Relaxed surfaces of Pd3Be2Li2 (I4/mmm)

Miller indices refer to the conventional cell with roughly a = 2.8 Å, c = 22.5 Å. A slab's termination, or an adsorbate's site, needn't be the most stable one. Unless it was free, the lattice is the bulk crystal's, which may come from another functional.

A (001) slab (2 Be, 2 Li and 3 Pd atoms), relaxed in RPBE:
7
Lattice="2.8497 0 0 0 2.8497 0 0 0 23.4341" pbc="T T F"
Li 0 0 7.183
Pd 1.425 1.425 8.88
Be 0 0 10.225
Pd 1.425 1.425 11.717
Be 0 0 13.209
Pd 1.425 1.425 14.554
Li 0 0 16.251

A (001) slab with H added as an adsorbate (8 Be, 1 H, 8 Li and 12 Pd atoms), relaxed in RPBE with the first 16 atoms held:
29
Lattice="5.6993 0 0 0 5.6993 0 0 0 23.4341" pbc="T T F"
Li 0 0 5.933
Li 2.85 0 5.933
Li 0 2.85 5.933
Li 2.85 2.85 5.933
Pd 1.425 1.425 7.63
Pd 4.275 1.425 7.63
Pd 1.425 4.275 7.63
Pd 4.275 4.275 7.63
Be 0 0 8.975
Be 2.85 0 8.975
Be 0 2.85 8.975
Be 2.85 2.85 8.975
Pd 1.425 1.425 10.467
Pd 4.275 1.425 10.467
Pd 1.425 4.275 10.467
Pd 4.275 4.275 10.467
Be 2.859 2.859 11.934
Be 5.69 2.859 11.934
Be 2.859 5.69 11.934
Be 5.69 5.69 11.934
Pd 1.425 1.425 13.334
Pd 4.275 1.425 13.261
Pd 1.425 4.275 13.261
Pd 4.275 4.275 13.308
Li 0.005 0.005 14.99
Li 2.845 0.005 14.99
Li 0.005 2.845 14.99
Li 2.845 2.845 14.99
H 1.425 1.425 15.121

A (001) slab with CO added as an adsorbate (8 Be, 1 C, 8 Li, 1 O and 12 Pd atoms), relaxed in RPBE with the first 16 atoms held:
30
Lattice="5.6993 0 0 0 5.6993 0 0 0 23.4341" pbc="T T F"
Li 0 0 5.933
Li 2.85 0 5.933
Li 0 2.85 5.933
Li 2.85 2.85 5.933
Pd 1.425 1.425 7.63
Pd 4.275 1.425 7.63
Pd 1.425 4.275 7.63
Pd 4.275 4.275 7.63
Be 0 0 8.975
Be 2.85 0 8.975
Be 0 2.85 8.975
Be 2.85 2.85 8.975
Pd 1.425 1.425 10.467
Pd 4.275 1.425 10.467
Pd 1.425 4.275 10.467
Pd 4.275 4.275 10.467
Be 0 0 11.976
Be 2.851 0.001 11.982
Be 2.85 2.85 11.976
Be 0.001 2.85 11.972
Pd 1.421 1.43 13.307
Pd 4.28 1.431 13.308
Pd 1.421 4.271 13.306
Pd 4.28 4.27 13.307
Li 2.851 0.001 15.001
Li 2.849 2.851 15.039
Li 0.001 5.699 15.039
Li 0.002 2.852 15.141
C 0.058 2.908 17.236
O 0.095 2.946 18.389

A (001) slab with CO added as an adsorbate (8 Be, 1 C, 8 Li, 1 O and 12 Pd atoms), relaxed in RPBE with the first 16 atoms held:
30
Lattice="5.6993 0 0 0 5.6993 0 0 0 23.4341" pbc="T T F"
Li 0 0 5.933
Li 2.85 0 5.933
Li 0 2.85 5.933
Li 2.85 2.85 5.933
Pd 1.425 1.425 7.63
Pd 4.275 1.425 7.63
Pd 1.425 4.275 7.63
Pd 4.275 4.275 7.63
Be 0 0 8.975
Be 2.85 0 8.975
Be 0 2.85 8.975
Be 2.85 2.85 8.975
Pd 1.425 1.425 10.467
Pd 4.275 1.425 10.467
Pd 1.425 4.275 10.467
Pd 4.275 4.275 10.467
Be 0.023 2.852 11.974
Be 2.819 2.858 11.983
Be 0.023 5.697 11.974
Be 2.819 5.691 11.983
Pd 4.269 1.425 13.237
Pd 1.41 4.275 13.323
Pd 4.267 4.275 13.311
Pd 1.389 1.425 13.45
Li 2.917 0.016 15.065
Li 2.917 2.834 15.065
Li 5.614 2.86 15.123
Li 5.614 5.689 15.123
C 1.497 1.425 15.661
O 0.483 1.425 16.396
